Relaxed structures: Pm-3n V3Sb(100) on Fm-3m Cu(110)

3 cells of V3Sb(100) on 8 of Cu(110), with [011] along [001]; the film is strained by +3.0% and −2.9% in the plane and +0.2% along its normal. The learned potential PET-MAD placed the film on the substrate, for up to three pairs of terminations. DFT then relaxed up to 6 Å on each side of the interface, with the rest of the substrate held and the rest of the film rigid, and the same atoms of each slab alone.

The interface (80 Cu, 15 Sb and 45 V atoms), relaxed in r2SCAN+rVV10:
140
Lattice="0 7.1388 0 -10.0957 -3.5694 0 0 0 38.4" pbc="T T F"
Cu -8.83 -1.787 7.465
Cu -6.306 -1.787 7.465
Cu -8.83 1.783 7.465
Cu -6.306 1.783 7.465
Cu -3.782 1.783 7.465
Cu -1.258 1.783 7.465
Cu -3.782 5.352 7.465
Cu -1.258 5.352 7.465
Cu -10.092 -0.002 8.601
Cu -7.568 -0.002 8.601
Cu -5.044 -0.002 8.601
Cu -2.52 -0.002 8.601
Cu -10.092 3.568 8.601
Cu -7.568 3.568 8.601
Cu -5.044 3.568 8.601
Cu -2.52 3.568 8.601
Cu -8.829 -1.784 9.898
Cu -6.305 -1.785 9.898
Cu -8.829 1.785 9.898
Cu -6.305 1.785 9.898
Cu -3.781 1.785 9.898
Cu -1.257 1.785 9.898
Cu -3.781 5.354 9.898
Cu -1.257 5.354 9.898
Cu -10.094 -3.569 11.133
Cu -10.094 0 11.133
Cu -7.57 0 11.133
Cu -5.046 0 11.133
Cu -2.523 0 11.133
Cu -7.57 3.569 11.133
Cu -5.046 3.569 11.133
Cu -2.523 3.569 11.133
Cu -8.834 -1.785 12.371
Cu -6.31 -1.785 12.371
Cu -8.834 1.785 12.371
Cu -6.31 1.785 12.371
Cu -3.786 1.785 12.371
Cu -1.262 1.785 12.371
Cu -3.786 5.354 12.371
Cu -1.262 5.354 12.371
Cu -7.572 0.001 13.623
Cu -5.045 0 13.625
Cu -2.523 0.009 13.633
Cu -7.578 3.57 13.628
Cu -5.05 3.57 13.621
Cu -0.003 7.131 13.634
Cu -2.523 3.559 13.651
Cu -0.003 3.581 13.651
Cu -8.844 -1.775 14.869
Cu -6.314 -1.785 14.859
Cu -8.829 1.779 14.888
Cu -6.313 1.787 14.864
Cu -3.795 1.794 14.882
Cu -1.245 1.795 14.897
Cu -3.781 5.346 14.869
Cu -1.284 5.345 14.895
Cu -7.578 0.007 16.124
Cu -5.066 -0.009 16.11
Cu -2.539 0.044 16.121
Cu -10.089 3.526 16.126
Cu -7.561 3.583 16.125
Cu -5.049 3.564 16.122
Cu -2.531 3.508 16.216
Cu -0.002 3.634 16.213
Cu -8.854 -1.784 17.34
Cu -6.309 -1.776 17.341
Cu -3.782 5.354 17.345
Cu -3.869 1.705 17.408
Cu -6.318 1.787 17.379
Cu -1.141 1.75 17.394
Cu -8.755 1.861 17.422
Cu -1.398 5.395 17.386
Cu -5.119 -0.161 18.606
Cu -7.687 -0.05 18.622
Cu -4.964 3.602 18.616
Cu -7.5 3.787 18.635
Cu -2.486 0.154 18.66
Cu -2.494 3.084 18.748
Cu -0.08 4.053 18.742
Cu -0.032 6.971 18.657
V -9.508 -1.626 19.814
V -3.185 5.199 19.829
V -6.353 1.787 19.898
V -7.274 -0.932 20.986
V -8.785 0.856 20.955
V -2.05 0.909 21.006
V -3.95 2.672 20.95
Sb -1.317 3.553 21.023
V -5.475 4.442 20.979
V -0.618 6.2 20.975
Sb -4.654 -0.002 21.077
Sb -8.107 3.524 21.069
V -9.761 -1.817 22.175
V -6.376 1.765 22.198
V -2.992 5.343 22.177
Sb -8.06 -0.028 23.449
Sb -4.687 3.552 23.448
V -5.497 -0.945 23.479
Sb -1.324 -0.025 23.465
V -3.879 0.904 23.488
V -8.866 2.621 23.488
V -2.134 2.631 23.463
V -7.25 4.467 23.474
V -0.516 4.464 23.466
V -9.732 -1.799 24.686
V -6.373 1.764 24.693
V -3.015 5.325 24.687
V -7.244 -0.945 25.899
Sb -4.691 -0.022 25.9
V -8.868 0.899 25.9
V -2.137 0.899 25.9
V -3.879 2.625 25.899
Sb -8.056 3.547 25.9
Sb -1.325 3.547 25.9
V -5.502 4.469 25.9
V -0.514 6.194 25.899
V -9.741 -1.808 27.134
V -6.375 1.761 27.134
V -3.01 5.331 27.134
Sb -8.059 -0.022 28.263
Sb -1.329 -0.022 28.263
Sb -4.694 3.547 28.263
V -5.498 -0.934 28.404
V -3.888 0.894 28.405
V -8.863 2.635 28.404
V -2.132 2.635 28.404
V -7.253 4.463 28.405
V -0.523 4.463 28.405
V -9.741 -1.808 29.638
V -6.375 1.762 29.638
V -3.01 5.331 29.638
V -7.244 -0.934 30.579
V -8.866 0.885 30.585
V -2.136 0.885 30.585
V -3.878 2.636 30.579
V -5.501 4.454 30.585
V -0.513 6.205 30.579
Sb -4.69 -0.021 30.998
Sb -8.055 3.548 30.998
Sb -1.324 3.548 30.998

The strained slab of Pm-3n V3Sb(100) alone (15 Sb and 45 V atoms), relaxed in r2SCAN+rVV10:
60
Lattice="0 7.1388 0 -10.0957 -3.5694 0 0 0 25.6" pbc="T T F"
V -0.354 1.085 7.211
V -2.271 6.056 7.204
V -6.411 1.726 7.324
Sb -4.667 -0.106 8.129
Sb -8.06 3.65 8.128
Sb -1.322 3.564 8.106
V -8.736 0.869 8.396
V -4.003 2.671 8.39
V -7.25 -0.818 8.456
V -5.489 4.371 8.467
V -2.199 0.938 8.562
V -0.445 6.189 8.555
V -9.733 -1.771 9.444
V -3.009 5.311 9.447
V -6.371 1.762 9.499
V -5.494 -0.923 10.728
V -2.107 2.647 10.737
V -7.245 4.456 10.73
V -0.539 4.462 10.742
Sb -8.065 -0.021 10.847
V -3.9 0.898 10.756
V -8.838 2.633 10.758
Sb -4.677 3.551 10.847
Sb -1.322 -0.015 10.866
V -9.748 -1.797 12.017
V -6.373 1.767 12.032
V -2.994 5.334 12.013
V -7.241 -0.939 13.232
Sb -4.687 -0.016 13.232
V -8.864 0.905 13.232
V -2.134 0.905 13.232
V -3.876 2.631 13.232
Sb -8.053 3.553 13.232
Sb -1.322 3.553 13.232
V -5.499 4.475 13.232
V -0.511 6.2 13.232
V -9.738 -1.802 14.466
V -6.372 1.767 14.466
V -3.007 5.336 14.466
Sb -8.056 -0.016 15.595
Sb -1.325 -0.016 15.595
Sb -4.691 3.553 15.595
V -5.494 -0.929 15.736
V -3.885 0.9 15.738
V -8.86 2.641 15.736
V -2.129 2.641 15.736
V -7.25 4.469 15.738
V -0.52 4.469 15.738
V -9.738 -1.802 16.97
V -6.372 1.767 16.97
V -3.007 5.337 16.97
V -7.24 -0.928 17.911
V -8.863 0.89 17.917
V -2.133 0.89 17.917
V -3.875 2.642 17.911
V -5.498 4.46 17.917
V -0.51 6.211 17.911
Sb -4.686 -0.016 18.331
Sb -8.052 3.554 18.331
Sb -1.321 3.554 18.331

The interface (80 Cu, 15 Sb and 45 V atoms), relaxed in r2SCAN+rVV10:
140
Lattice="0 7.1388 0 -10.0957 -3.5694 0 0 0 38.4" pbc="T T F"
Cu -8.83 -1.787 7.326
Cu -6.306 -1.787 7.326
Cu -8.83 1.783 7.326
Cu -6.306 1.783 7.326
Cu -3.782 1.783 7.326
Cu -1.258 1.783 7.326
Cu -3.782 5.352 7.326
Cu -1.258 5.352 7.326
Cu -10.092 -0.002 8.461
Cu -7.568 -0.002 8.461
Cu -5.044 -0.002 8.461
Cu -2.52 -0.002 8.461
Cu -10.092 3.568 8.461
Cu -7.568 3.568 8.461
Cu -5.044 3.568 8.461
Cu -2.52 3.568 8.461
Cu -8.829 -1.784 9.759
Cu -6.305 -1.785 9.759
Cu -8.829 1.785 9.759
Cu -6.305 1.785 9.759
Cu -3.781 1.785 9.759
Cu -1.257 1.785 9.759
Cu -3.781 5.354 9.759
Cu -1.257 5.354 9.759
Cu -10.094 -3.569 10.994
Cu -10.094 0 10.994
Cu -7.57 0 10.994
Cu -5.046 0 10.994
Cu -2.523 0 10.994
Cu -7.57 3.569 10.994
Cu -5.046 3.569 10.994
Cu -2.523 3.569 10.994
Cu -8.834 -1.785 12.232
Cu -6.31 -1.785 12.232
Cu -8.834 1.785 12.232
Cu -6.31 1.785 12.232
Cu -3.786 1.785 12.232
Cu -1.262 1.785 12.232
Cu -3.786 5.354 12.232
Cu -1.262 5.354 12.232
Cu -7.58 0.001 13.514
Cu -5.05 -0.001 13.478
Cu -2.52 -0.002 13.475
Cu -7.578 3.563 13.478
Cu -5.053 3.563 13.486
Cu -2.517 3.562 13.505
Cu 0 3.567 13.478
Cu 0.001 7.133 13.524
Cu -8.837 -1.787 14.738
Cu -6.313 -1.777 14.743
Cu -6.327 1.779 14.735
Cu -3.774 1.783 14.727
Cu -3.793 5.333 14.729
Cu -1.26 5.341 14.738
Cu -8.842 1.785 14.793
Cu -1.254 1.764 14.783
Cu -5.048 0.02 15.949
Cu -2.523 -0.039 15.936
Cu -7.582 3.583 15.944
Cu 0 3.556 15.944
Cu -5.058 3.542 15.976
Cu -2.516 3.529 16.044
Cu -7.581 0.029 16.079
Cu -0.002 7.115 16.114
Cu -8.853 -1.772 17.211
Cu -6.291 -1.727 17.249
Cu -3.772 1.762 17.238
Cu -3.811 5.283 17.22
Cu -1.244 5.298 17.226
Cu -6.337 1.815 17.254
Cu -1.287 1.692 17.394
Cu -8.825 1.82 17.449
Cu -2.578 -0.149 18.322
Cu -0.014 3.519 18.329
Cu -7.532 3.696 18.331
Cu -5.069 0.006 18.375
Cu -5.012 3.59 18.454
Cu -2.575 3.457 18.611
Cu -7.522 0.079 18.696
Cu -0.038 7.087 18.824
Sb -8.583 -1.831 20.255
Sb -5.2 1.739 20.327
Sb -1.773 5.344 20.279
V -2.624 0.898 20.448
V -7.777 2.591 20.43
V -4.321 -0.98 20.451
V -9.345 0.868 20.469
V -1.001 2.63 20.465
V -6.066 4.445 20.485
V -3.489 3.54 21.419
V -6.879 -0.059 21.465
V -0.127 -0.036 21.534
Sb -5.175 -1.828 22.833
V -9.348 -0.907 22.775
V -2.615 -0.909 22.773
V -4.376 0.819 22.785
Sb -8.538 1.741 22.84
Sb -1.822 1.751 22.836
V -5.986 2.666 22.793
V -7.745 4.398 22.764
V -1.011 4.394 22.778
V -6.859 -0.046 24.001
V -0.134 -0.041 24.006
V -3.5 3.528 24
Sb -8.544 -1.829 25.232
V -4.366 -0.907 25.233
V -9.356 0.821 25.232
V -2.625 0.821 25.232
Sb -5.179 1.74 25.232
V -7.731 2.663 25.233
V -1 2.663 25.233
V -5.99 4.39 25.232
Sb -1.814 5.31 25.232
V -6.861 -0.046 26.431
V -0.13 -0.046 26.431
V -3.495 3.524 26.431
Sb -5.176 -1.829 27.621
Sb -8.541 1.741 27.621
Sb -1.81 1.741 27.621
V -9.352 -0.911 27.697
V -2.622 -0.911 27.697
V -4.367 0.823 27.695
V -5.987 2.659 27.697
V -7.732 4.392 27.695
V -1.001 4.392 27.695
V -6.861 -0.044 28.957
V -0.13 -0.044 28.957
V -3.495 3.525 28.957
V -4.441 -0.988 30.063
V -9.285 0.904 30.057
V -2.554 0.904 30.057
V -7.806 2.581 30.063
V -1.075 2.581 30.063
V -5.919 4.473 30.057
Sb -8.545 -1.826 30.233
Sb -5.179 1.743 30.233
Sb -1.814 5.312 30.233
V -6.866 -0.039 31.154
V -0.135 -0.039 31.154
V -3.501 3.53 31.154

The strained slab of Pm-3n V3Sb(100) alone (15 Sb and 45 V atoms), relaxed in r2SCAN+rVV10:
60
Lattice="0 7.1388 0 -10.0957 -3.5694 0 0 0 25.6" pbc="T T F"
Sb -8.512 -1.878 7.234
Sb -5.179 1.721 7.235
Sb -1.799 5.276 7.248
V -4.281 -0.84 7.736
V -9.413 0.681 7.738
V -7.657 2.701 7.749
V -6.034 4.28 7.748
V -2.712 0.692 7.759
V -0.884 2.722 7.757
V -6.846 -0.078 8.657
V -3.487 3.493 8.668
V -0.11 7.06 8.669
V -9.32 -0.955 9.874
V -4.372 0.799 9.874
V -5.97 2.634 9.885
V -7.723 4.348 9.886
V -1.006 4.362 9.889
V -2.591 6.19 9.889
Sb -8.534 1.698 10.017
Sb -1.798 1.707 10.019
Sb -5.159 5.285 10.017
V -6.847 -0.079 11.156
V -3.483 3.492 11.152
V -0.115 7.057 11.152
Sb -8.531 -1.863 12.391
V -4.353 -0.94 12.392
V -9.343 0.787 12.391
V -2.612 0.787 12.391
Sb -5.166 1.706 12.391
V -7.718 2.629 12.392
V -0.988 2.629 12.392
V -5.977 4.356 12.391
Sb -1.801 5.276 12.391
V -6.848 -0.08 13.59
V -3.483 3.49 13.59
V -0.117 7.059 13.59
Sb -8.528 1.707 14.78
Sb -1.797 1.707 14.78
Sb -5.163 5.276 14.78
V -9.339 -0.945 14.856
V -4.354 0.789 14.855
V -5.974 2.625 14.856
V -7.719 4.358 14.855
V -0.988 4.358 14.855
V -2.609 6.194 14.856
V -6.848 -0.078 16.116
V -3.482 3.491 16.116
V -0.117 7.061 16.116
V -4.428 -1.022 17.222
V -9.272 0.87 17.216
V -2.541 0.87 17.216
V -7.793 2.547 17.222
V -1.063 2.547 17.222
V -5.907 4.439 17.216
Sb -8.532 -1.86 17.392
Sb -5.167 1.709 17.392
Sb -1.801 5.278 17.392
V -6.853 -0.073 18.313
V -3.488 3.496 18.313
V -0.122 7.066 18.313
